Relaxed structures: amorphous Si0.7Er0.3O1.85 on GaN

The learned potential PET-MAD made the insulator by melting and quenching. DFT then relaxed each cell, the stacks only partly.

A periodic stack with two interfaces, and hydrogen caps where the channel is cut (Er12Ga120H18N120O83Si28), relaxed in r2SCAN:
381
Lattice="9.5674 5.5237 0 -9.5674 5.5237 0 0 0 46.477" pbc="T T T"
Ga -4.745 2.769 0.019
Ga -1.563 2.789 0.023
Ga -3.202 5.518 0.009
Ga -6.292 5.484 0.122
Ga 6.399 5.525 0.105
Ga -4.771 8.289 0.07
N 1.597 4.566 0.482
N -3.142 1.839 0.649
N 0.062 1.864 0.597
N -7.951 4.627 0.648
N -1.592 4.624 0.645
N 4.745 4.615 0.633
N -0.004 7.338 0.551
N -3.177 7.381 0.628
N 3.197 7.4 0.646
N -6.322 7.347 0.667
N -1.552 10.125 0.667
N -4.732 4.582 0.759
Ga 1.591 4.594 2.523
Ga -0.001 7.358 2.548
Ga -3.183 1.848 2.599
Ga 0.014 1.844 2.562
Ga -7.975 4.604 2.588
Ga -4.774 4.599 2.644
Ga -1.594 4.609 2.586
Ga 4.77 4.607 2.597
Ga -6.376 7.365 2.612
Ga -3.186 7.364 2.591
Ga 3.189 7.376 2.584
Ga -1.581 10.125 2.601
N 0 0 3.237
N -4.784 2.762 3.237
N -1.595 2.762 3.237
N 1.595 2.762 3.237
N 4.784 2.762 3.237
N -6.378 5.524 3.237
N -3.189 5.524 3.237
N 0 5.524 3.237
N 3.189 5.524 3.237
N 6.378 5.524 3.237
N -1.595 8.286 3.237
N 1.595 8.286 3.237
Ga 0 0 5.194
Ga -4.784 2.762 5.194
Ga -1.595 2.762 5.194
Ga 1.595 2.762 5.194
Ga 4.784 2.762 5.194
Ga -6.378 5.524 5.194
Ga -3.189 5.524 5.194
Ga 0 5.524 5.194
Ga 3.189 5.524 5.194
Ga 6.378 5.524 5.194
Ga -1.595 8.286 5.194
Ga 1.595 8.286 5.194
N -3.189 1.841 5.835
N 0 1.841 5.835
N 3.189 1.841 5.835
N -7.973 4.603 5.835
N -4.784 4.603 5.835
N -1.595 4.603 5.835
N 1.595 4.603 5.835
N 4.784 4.603 5.835
N 7.973 4.603 5.835
N -3.189 7.365 5.835
N 0 7.365 5.835
N 3.189 7.365 5.835
Ga -3.189 1.841 7.792
Ga 0 1.841 7.792
Ga 3.189 1.841 7.792
Ga -7.973 4.603 7.792
Ga -4.784 4.603 7.792
Ga -1.595 4.603 7.792
Ga 1.595 4.603 7.792
Ga 4.784 4.603 7.792
Ga 7.973 4.603 7.792
Ga -3.189 7.365 7.792
Ga 0 7.365 7.792
Ga 3.189 7.365 7.792
N 0 0 8.432
N -4.784 2.762 8.432
N -1.595 2.762 8.432
N 1.595 2.762 8.432
N 4.784 2.762 8.432
N -6.378 5.524 8.432
N -3.189 5.524 8.432
N 0 5.524 8.432
N 3.189 5.524 8.432
N 6.378 5.524 8.432
N -1.595 8.286 8.432
N 1.595 8.286 8.432
Ga 0 0 10.389
Ga -4.784 2.762 10.389
Ga -1.595 2.762 10.389
Ga 1.595 2.762 10.389
Ga 4.784 2.762 10.389
Ga -6.378 5.524 10.389
Ga -3.189 5.524 10.389
Ga 0 5.524 10.389
Ga 3.189 5.524 10.389
Ga 6.378 5.524 10.389
Ga -1.595 8.286 10.389
Ga 1.595 8.286 10.389
N -3.189 1.841 11.029
N 0 1.841 11.029
N 3.189 1.841 11.029
N -7.973 4.603 11.029
N -4.784 4.603 11.029
N -1.595 4.603 11.029
N 1.595 4.603 11.029
N 4.784 4.603 11.029
N 7.973 4.603 11.029
N -3.189 7.365 11.029
N 0 7.365 11.029
N 3.189 7.365 11.029
H -3.189 1.841 12.049
H 0 1.841 12.049
H 3.189 1.841 12.049
H -7.973 4.603 12.049
H -1.595 4.603 12.049
H 4.784 4.603 12.049
H -3.189 7.365 12.049
H 0 7.365 12.049
H 3.189 7.365 12.049
H -3.189 1.841 16.009
H 0 1.841 16.009
H 3.189 1.841 16.009
H -7.973 4.603 16.009
H -1.595 4.603 16.009
H 4.784 4.603 16.009
H -3.189 7.365 16.009
H 0 7.365 16.009
H 3.189 7.365 16.009
N -3.189 1.841 17.029
N 0 1.841 17.029
N 3.189 1.841 17.029
N -7.973 4.603 17.029
N -4.784 4.603 17.029
N -1.595 4.603 17.029
N 1.595 4.603 17.029
N 4.784 4.603 17.029
N 7.973 4.603 17.029
N -3.189 7.365 17.029
N 0 7.365 17.029
N 3.189 7.365 17.029
Ga 0 0 17.669
Ga -4.784 2.762 17.669
Ga -1.595 2.762 17.669
Ga 1.595 2.762 17.669
Ga 4.784 2.762 17.669
Ga -6.378 5.524 17.669
Ga -3.189 5.524 17.669
Ga 0 5.524 17.669
Ga 3.189 5.524 17.669
Ga 6.378 5.524 17.669
Ga -1.595 8.286 17.669
Ga 1.595 8.286 17.669
N 0 0 19.626
N -4.784 2.762 19.626
N -1.595 2.762 19.626
N 1.595 2.762 19.626
N 4.784 2.762 19.626
N -6.378 5.524 19.626
N -3.189 5.524 19.626
N 0 5.524 19.626
N 3.189 5.524 19.626
N 6.378 5.524 19.626
N -1.595 8.286 19.626
N 1.595 8.286 19.626
Ga -3.189 1.841 20.266
Ga 0 1.841 20.266
Ga 3.189 1.841 20.266
Ga -7.973 4.603 20.266
Ga -4.784 4.603 20.266
Ga -1.595 4.603 20.266
Ga 1.595 4.603 20.266
Ga 4.784 4.603 20.266
Ga 7.973 4.603 20.266
Ga -3.189 7.365 20.266
Ga 0 7.365 20.266
Ga 3.189 7.365 20.266
N -3.189 1.841 22.223
N 0 1.841 22.223
N 3.189 1.841 22.223
N -7.973 4.603 22.223
N -4.784 4.603 22.223
N -1.595 4.603 22.223
N 1.595 4.603 22.223
N 4.784 4.603 22.223
N 7.973 4.603 22.223
N -3.189 7.365 22.223
N 0 7.365 22.223
N 3.189 7.365 22.223
Ga 0 0 22.863
Ga -4.784 2.762 22.863
Ga -1.595 2.762 22.863
Ga 1.595 2.762 22.863
Ga 4.784 2.762 22.863
Ga -6.378 5.524 22.863
Ga -3.189 5.524 22.863
Ga 0 5.524 22.863
Ga 3.189 5.524 22.863
Ga 6.378 5.524 22.863
Ga -1.595 8.286 22.863
Ga 1.595 8.286 22.863
N 0 0 24.82
N -4.784 2.762 24.82
N -1.595 2.762 24.82
N 1.595 2.762 24.82
N 4.784 2.762 24.82
N -6.378 5.524 24.82
N -3.189 5.524 24.82
N 0 5.524 24.82
N 3.189 5.524 24.82
N 6.378 5.524 24.82
N -1.595 8.286 24.82
N 1.595 8.286 24.82
Ga 7.976 4.615 25.424
Ga -0.005 7.362 25.391
Ga -0.008 1.832 25.465
Ga 3.192 1.847 25.525
Ga -7.963 4.617 25.469
Ga -4.787 4.596 25.479
Ga -1.597 4.603 25.468
Ga 1.589 4.609 25.516
Ga 4.793 4.595 25.509
Ga -3.219 7.371 25.454
Ga 3.204 7.355 25.457
Ga 6.362 7.362 25.498
N -0.048 7.389 27.289
N -1.572 10.138 27.347
N -0.057 1.783 27.406
N -7.925 4.625 27.44
N -4.789 4.589 27.427
N -1.625 4.597 27.418
N 3.195 7.339 27.386
N -3.292 7.407 27.395
N 3.157 1.864 27.534
N 1.545 4.623 27.527
N 4.815 4.607 27.473
N 6.311 7.354 27.476
Ga -1.646 8.296 27.83
Ga 1.578 8.249 27.881
Ga -1.651 2.743 28.029
Ga -3.222 5.548 28.006
Ga 1.5 2.739 28.112
Ga -6.33 5.533 28.148
Ga 3.2 5.539 28.121
Ga 6.435 5.513 28.109
Ga -0.076 5.606 28.072
Ga 0.015 10.987 28.05
Ga 4.719 8.285 28.151
Ga 4.713 2.83 28.259
O 1.497 7.986 29.647
O -0.59 6.167 29.74
O -1.974 8.39 29.735
O -3.217 6.022 29.798
O 1.055 2.447 29.866
O -1.663 2.642 29.867
O 7.078 5.406 29.868
O 3.55 5.492 29.893
O 0.037 10.256 29.934
O -5.954 5.419 29.989
O 4.516 8.404 29.999
O 4.364 3.017 30.204
Si -1.887 6.786 30.396
Si -1.487 9.758 30.642
Si -0.276 2.794 30.687
Si 1.001 8.989 30.756
Si -5.749 4.037 30.902
Si 3.712 4.354 31.022
O -0.221 4.275 31.334
Er -4.598 6.607 31.619
O -0.309 8.621 31.592
O 2.321 9.381 31.573
O 2.293 4.279 31.819
Er 6.709 6.636 31.879
O -2.362 7.005 31.908
O -0.53 1.817 31.998
O -4.809 4.451 32.147
O 7.478 4.597 32.091
O 4.746 4.981 32.156
Si 0.88 4.747 32.421
O 3.78 2.333 32.875
O 0.751 6.193 33.071
O -2.28 3.038 33.361
Si -0.748 2.573 33.506
Er -1.594 8.39 33.565
O 0.376 3.791 33.749
Si 5.122 4.979 33.795
O 6.25 6.081 33.827
O -4.022 6.38 33.92
Si -4.979 7.646 34.242
O 5.655 3.461 34.262
Er -4.032 4.206 34.378
O -0.282 9.746 34.394
O -0.369 1.416 34.505
O 3.888 5.381 34.769
Si -9.354 5.546 35.119
O -7.733 5.657 35.172
Er 0.592 5.814 35.172
O -1.38 6.823 35.32
O 4.649 7.961 35.321
O -5.836 7.453 35.601
Si 3.73 6.709 35.772
O 2.141 6.934 35.823
O -2.651 4.561 36.052
O -5.38 4.889 36.162
Si -6.495 6.026 36.16
O 9.215 5.638 36.617
Si -1.992 5.925 36.561
O -0.482 5.579 37.307
O 4.275 6.453 37.298
O -2.252 2.062 37.398
Er -4.146 2.991 37.495
O -7.136 6.386 37.637
O -2.973 6.673 37.639
Si -1.221 0.914 37.708
O 7.556 5.16 38.364
O -0.031 1.466 38.722
Si 1.478 0.927 38.919
O -4.285 4.665 38.915
Si 0.094 5.689 38.882
Si -3.81 6.177 38.952
O 1.703 5.666 39.098
Er 3.892 6.03 39.333
O -0.485 7.094 39.479
O -4.972 7.191 39.455
O -8.179 4.99 39.657
O 4.946 7.81 39.671
O -0.42 4.468 39.796
Si 7.278 4.573 39.796
O -2.587 8.534 39.818
O 2.089 2.005 40.034
O 5.928 5.339 40.333
O -2.811 6.046 40.257
O 3.537 3.987 40.374
Si 3.638 2.396 40.506
Si -1.76 7.286 40.465
O -1.057 10.389 40.816
Er -3.683 3.791 41
Er 1.287 4.143 40.965
Si 0.554 10.32 41.034
Si 5.831 5.736 41.929
O 1.018 9.076 41.95
O 0.851 0.542 42.024
O -1.434 7.455 41.985
O -5.785 7.433 42.12
O 4.296 6.187 42.221
O 6.828 6.943 42.196
O 1.671 6.079 42.265
O 6.187 4.237 42.541
O -5.067 4.422 42.541
O -2.229 4.328 42.555
O 0.145 3.416 42.706
O 2.978 4.09 42.982
Er -0.8 1.428 43.115
Si 3.007 5.703 43.104
Er 0.193 7.393 43.221
Si 3.485 2.686 43.544
Si -1.032 4.199 43.58
Er -7.717 4.845 43.583
Si 6.378 3.806 44.08
Si -4.614 4.497 44.093
O 4.911 2.943 44.482
O -0.383 5.475 44.453
O 0.097 0.145 44.619
O 2.351 2.174 44.573
O -1.928 8.442 44.587
O 1.347 8.554 44.648
O -4.546 3 44.717
O -1.309 2.966 44.681
O -3.422 5.44 44.683
O 3.03 6.062 44.651
O -5.982 5.237 44.784
O 6.357 5.248 44.789
Ga 1.694 2.677 46.339
Ga -9.549 5.533 46.441
Ga -0.038 5.489 46.359
Ga 3.181 5.595 46.417
Ga -1.594 8.31 46.448
Ga 1.612 8.314 46.432

A periodic stack with two interfaces, and hydrogen caps where the channel is cut (Er12Ga120H18N120O83Si28), relaxed in r2SCAN:
381
Lattice="9.5674 5.5237 0 -9.5674 5.5237 0 0 0 47.1987" pbc="T T T"
Ga 1.591 2.765 0.006
Ga -6.357 5.512 -0.004
Ga -0.037 5.574 0.014
Ga 0.029 0.018 0.149
Ga -4.789 2.764 0.11
Ga 6.373 5.493 0.062
Ga -1.575 8.287 0.112
N -7.963 4.6 0.638
N -1.61 4.576 0.589
N 1.578 4.626 0.574
N 4.788 4.597 0.645
N -3.169 7.347 0.587
N 6.395 7.347 0.625
N -6.373 7.366 0.601
N 3.181 7.361 0.63
N -0.009 1.853 0.688
N -4.771 4.607 0.705
N 0.01 7.401 0.725
N -1.58 10.131 0.681
Ga -3.183 1.841 2.594
Ga -0.002 1.853 2.619
Ga -7.963 4.596 2.595
Ga -4.78 4.609 2.61
Ga -1.603 4.601 2.56
Ga 1.595 4.611 2.553
Ga 4.777 4.599 2.577
Ga 7.971 4.603 2.63
Ga -6.374 7.365 2.562
Ga -3.195 7.357 2.564
Ga 0.005 7.371 2.629
Ga 3.183 7.359 2.58
N 0 0 3.237
N -4.784 2.762 3.237
N -1.595 2.762 3.237
N 1.595 2.762 3.237
N 4.784 2.762 3.237
N -6.378 5.524 3.237
N -3.189 5.524 3.237
N 0 5.524 3.237
N 3.189 5.524 3.237
N 6.378 5.524 3.237
N -1.595 8.286 3.237
N 1.595 8.286 3.237
Ga 0 0 5.194
Ga -4.784 2.762 5.194
Ga -1.595 2.762 5.194
Ga 1.595 2.762 5.194
Ga 4.784 2.762 5.194
Ga -6.378 5.524 5.194
Ga -3.189 5.524 5.194
Ga 0 5.524 5.194
Ga 3.189 5.524 5.194
Ga 6.378 5.524 5.194
Ga -1.595 8.286 5.194
Ga 1.595 8.286 5.194
N -3.189 1.841 5.835
N 0 1.841 5.835
N 3.189 1.841 5.835
N -7.973 4.603 5.835
N -4.784 4.603 5.835
N -1.595 4.603 5.835
N 1.595 4.603 5.835
N 4.784 4.603 5.835
N 7.973 4.603 5.835
N -3.189 7.365 5.835
N 0 7.365 5.835
N 3.189 7.365 5.835
Ga -3.189 1.841 7.792
Ga 0 1.841 7.792
Ga 3.189 1.841 7.792
Ga -7.973 4.603 7.792
Ga -4.784 4.603 7.792
Ga -1.595 4.603 7.792
Ga 1.595 4.603 7.792
Ga 4.784 4.603 7.792
Ga 7.973 4.603 7.792
Ga -3.189 7.365 7.792
Ga 0 7.365 7.792
Ga 3.189 7.365 7.792
N 0 0 8.432
N -4.784 2.762 8.432
N -1.595 2.762 8.432
N 1.595 2.762 8.432
N 4.784 2.762 8.432
N -6.378 5.524 8.432
N -3.189 5.524 8.432
N 0 5.524 8.432
N 3.189 5.524 8.432
N 6.378 5.524 8.432
N -1.595 8.286 8.432
N 1.595 8.286 8.432
Ga 0 0 10.389
Ga -4.784 2.762 10.389
Ga -1.595 2.762 10.389
Ga 1.595 2.762 10.389
Ga 4.784 2.762 10.389
Ga -6.378 5.524 10.389
Ga -3.189 5.524 10.389
Ga 0 5.524 10.389
Ga 3.189 5.524 10.389
Ga 6.378 5.524 10.389
Ga -1.595 8.286 10.389
Ga 1.595 8.286 10.389
N -3.189 1.841 11.029
N 0 1.841 11.029
N 3.189 1.841 11.029
N -7.973 4.603 11.029
N -4.784 4.603 11.029
N -1.595 4.603 11.029
N 1.595 4.603 11.029
N 4.784 4.603 11.029
N 7.973 4.603 11.029
N -3.189 7.365 11.029
N 0 7.365 11.029
N 3.189 7.365 11.029
H -3.189 1.841 12.049
H 0 1.841 12.049
H 3.189 1.841 12.049
H -7.973 4.603 12.049
H -1.595 4.603 12.049
H 4.784 4.603 12.049
H -3.189 7.365 12.049
H 0 7.365 12.049
H 3.189 7.365 12.049
H -3.189 1.841 16.009
H 0 1.841 16.009
H 3.189 1.841 16.009
H -7.973 4.603 16.009
H -1.595 4.603 16.009
H 4.784 4.603 16.009
H -3.189 7.365 16.009
H 0 7.365 16.009
H 3.189 7.365 16.009
N -3.189 1.841 17.029
N 0 1.841 17.029
N 3.189 1.841 17.029
N -7.973 4.603 17.029
N -4.784 4.603 17.029
N -1.595 4.603 17.029
N 1.595 4.603 17.029
N 4.784 4.603 17.029
N 7.973 4.603 17.029
N -3.189 7.365 17.029
N 0 7.365 17.029
N 3.189 7.365 17.029
Ga 0 0 17.669
Ga -4.784 2.762 17.669
Ga -1.595 2.762 17.669
Ga 1.595 2.762 17.669
Ga 4.784 2.762 17.669
Ga -6.378 5.524 17.669
Ga -3.189 5.524 17.669
Ga 0 5.524 17.669
Ga 3.189 5.524 17.669
Ga 6.378 5.524 17.669
Ga -1.595 8.286 17.669
Ga 1.595 8.286 17.669
N 0 0 19.626
N -4.784 2.762 19.626
N -1.595 2.762 19.626
N 1.595 2.762 19.626
N 4.784 2.762 19.626
N -6.378 5.524 19.626
N -3.189 5.524 19.626
N 0 5.524 19.626
N 3.189 5.524 19.626
N 6.378 5.524 19.626
N -1.595 8.286 19.626
N 1.595 8.286 19.626
Ga -3.189 1.841 20.266
Ga 0 1.841 20.266
Ga 3.189 1.841 20.266
Ga -7.973 4.603 20.266
Ga -4.784 4.603 20.266
Ga -1.595 4.603 20.266
Ga 1.595 4.603 20.266
Ga 4.784 4.603 20.266
Ga 7.973 4.603 20.266
Ga -3.189 7.365 20.266
Ga 0 7.365 20.266
Ga 3.189 7.365 20.266
N -3.189 1.841 22.223
N 0 1.841 22.223
N 3.189 1.841 22.223
N -7.973 4.603 22.223
N -4.784 4.603 22.223
N -1.595 4.603 22.223
N 1.595 4.603 22.223
N 4.784 4.603 22.223
N 7.973 4.603 22.223
N -3.189 7.365 22.223
N 0 7.365 22.223
N 3.189 7.365 22.223
Ga 0 0 22.863
Ga -4.784 2.762 22.863
Ga -1.595 2.762 22.863
Ga 1.595 2.762 22.863
Ga 4.784 2.762 22.863
Ga -6.378 5.524 22.863
Ga -3.189 5.524 22.863
Ga 0 5.524 22.863
Ga 3.189 5.524 22.863
Ga 6.378 5.524 22.863
Ga -1.595 8.286 22.863
Ga 1.595 8.286 22.863
N 0 0 24.82
N -4.784 2.762 24.82
N -1.595 2.762 24.82
N 1.595 2.762 24.82
N 4.784 2.762 24.82
N -6.378 5.524 24.82
N -3.189 5.524 24.82
N 0 5.524 24.82
N 3.189 5.524 24.82
N 6.378 5.524 24.82
N -1.595 8.286 24.82
N 1.595 8.286 24.82
Ga 0.006 1.839 25.444
Ga 1.586 4.594 25.443
Ga 3.169 7.383 25.438
Ga -4.78 4.598 25.453
Ga -1.608 4.62 25.46
Ga 4.802 4.584 25.473
Ga -6.362 7.372 25.518
Ga -3.192 7.387 25.457
Ga 0.004 7.362 25.48
Ga 6.374 7.356 25.465
Ga -1.591 10.123 25.473
Ga 1.591 10.12 25.473
N -0.008 1.877 27.386
N -4.771 4.554 27.384
N -1.661 4.639 27.443
N 1.609 4.584 27.4
N 4.797 4.589 27.438
N 0.008 7.313 27.417
N -3.181 7.441 27.355
N 3.113 7.382 27.39
N -1.583 10.126 27.405
N 1.581 10.11 27.414
N 6.381 7.345 27.468
N -6.352 7.351 27.505
Ga 3.204 5.526 27.776
Ga -1.598 2.789 27.89
Ga -6.375 5.473 27.996
Ga -3.259 5.627 28.03
Ga -1.581 8.273 28.037
Ga 4.745 8.253 28.049
Ga -0.006 0.018 28.058
Ga 1.609 2.745 28.094
Ga -0.005 5.489 28.074
Ga 6.398 5.478 28.081
Ga 1.521 8.288 28.154
Ga -4.735 8.19 28.337
O -4.115 6.47 29.528
O 4.372 7.687 29.724
O 0.046 0.156 29.829
O -6.205 5.05 29.813
O -0.029 4.971 29.801
O -1.526 8.069 29.825
O 1.407 2.736 29.895
O 6.486 5.361 29.942
O 4.66 3.422 30.018
O 1.154 8.414 29.981
O -3.495 4.205 30.195
Si -4.727 5.33 30.506
O -1.259 2.815 30.592
Si 0.328 3.643 30.658
Si 5.365 4.553 30.874
Si -0.279 8.146 30.851
Er -7.967 4.972 31.231
Si 4.515 7.257 31.238
Si -2.61 3.442 31.332
O 4.27 5.671 31.354
Er 8.199 5.85 31.486
O -3.5 2.12 31.783
O -0.339 9.483 31.768
O -0.223 6.915 31.852
O -5.007 5.308 32.061
O 3.431 8.044 32.137
O 0.615 3.955 32.182
O 6.214 4.242 32.242
O 0.507 0.881 32.389
O -2.307 4.366 32.624
Er -0.382 5.432 33.203
O 1.941 9.779 33.366
Si 2.772 8.434 33.569
O 7.855 5.479 33.739
Si 6.45 4.686 33.846
Er -4.137 4.714 33.939
O 1.808 7.245 34.083
Er -9.147 5.554 34.268
O 5.309 5.67 34.39
O -4.291 6.638 34.549
O 3.996 8.657 34.623
O -2.998 8.887 34.802
O -2.928 3.174 35.331
O 0.109 5.789 35.294
O -7.635 6.566 35.395
Si -4.119 7.907 35.497
Si 1.385 6.673 35.555
O -0.304 2.178 35.677
O 4.148 3.374 35.682
Er 5.028 7.127 35.803
O 2.808 5.879 35.971
Si 1.236 2.083 36.341
Si -1.751 2.623 36.282
O 1.733 3.605 36.496
Si 3.159 4.328 36.502
O 1.2 8.01 36.544
O -0.608 10.121 36.564
O 7.163 6.674 36.738
O -3.73 7.258 36.937
O -1.499 3.559 37.538
Si 7.739 5.323 37.514
Si 0.21 8.95 37.458
O 1.252 1.556 37.889
O -5.097 5.023 37.949
O 6.573 4.409 37.966
O 3.801 4.635 37.957
O 4.389 7.271 37.963
Si -4.082 6.244 38.173
O 1.289 9.965 38.327
O -0.734 8.255 38.476
O -2.572 5.727 38.599
Si -1.403 4.614 38.757
O 0.063 5.266 38.791
O 8.65 5.877 38.797
Si 3.85 5.998 38.846
Er 3.316 9.029 38.831
Si 0.717 0.419 38.883
O 2.323 6.469 39.214
O -4.566 7.292 39.333
Er -2.564 8.433 39.607
Si 1.263 5.359 39.907
O -1.561 3.707 40.102
O 2 3.976 40.188
O 4.656 5.866 40.214
O 1.075 0.761 40.39
Er 3.247 2.223 40.582
O -6.025 3.814 40.81
O 6.898 4.785 40.881
O -1.692 7.272 41.102
O -3.648 4.715 41.226
O 0.716 6.082 41.236
Si 5.38 5.006 41.4
Er -0.944 0.774 41.589
Si -2.251 3.996 41.562
O 4.545 3.623 41.672
Si -5.177 4.761 41.813
O -5.789 6.224 41.939
Si -0.681 6.45 41.989
O -2.387 2.489 42.212
O -1.321 4.992 42.44
O 5.243 5.751 42.852
O 0.143 1.711 43.146
O 8.109 5.036 43.228
O -4.923 4.03 43.291
O -0.205 7.359 43.254
Er 4.068 4.098 43.991
Er 6.17 7.301 44.026
Si 0.023 1.824 44.713
Si 8.12 4.776 44.772
Si -0.058 7.486 44.827
Si -4.885 4.455 44.866
O -1.441 2.429 45.259
O 4.888 2.846 45.32
O -3.561 5.261 45.321
O 3.392 5.49 45.31
O -1.227 8.735 45.333
O -0.169 0.186 45.402
O 1.292 2.524 45.402
O -6.247 5.091 45.421
O 6.734 5.431 45.385
O 1.309 8.107 45.377
O -4.63 2.886 45.45
O -0.531 6.13 45.537
Ga -3.2 5.505 47.102
Ga 3.207 5.531 47.087
Ga -4.77 8.288 47.097
Ga -1.586 2.743 47.163
Ga 1.602 8.281 47.177
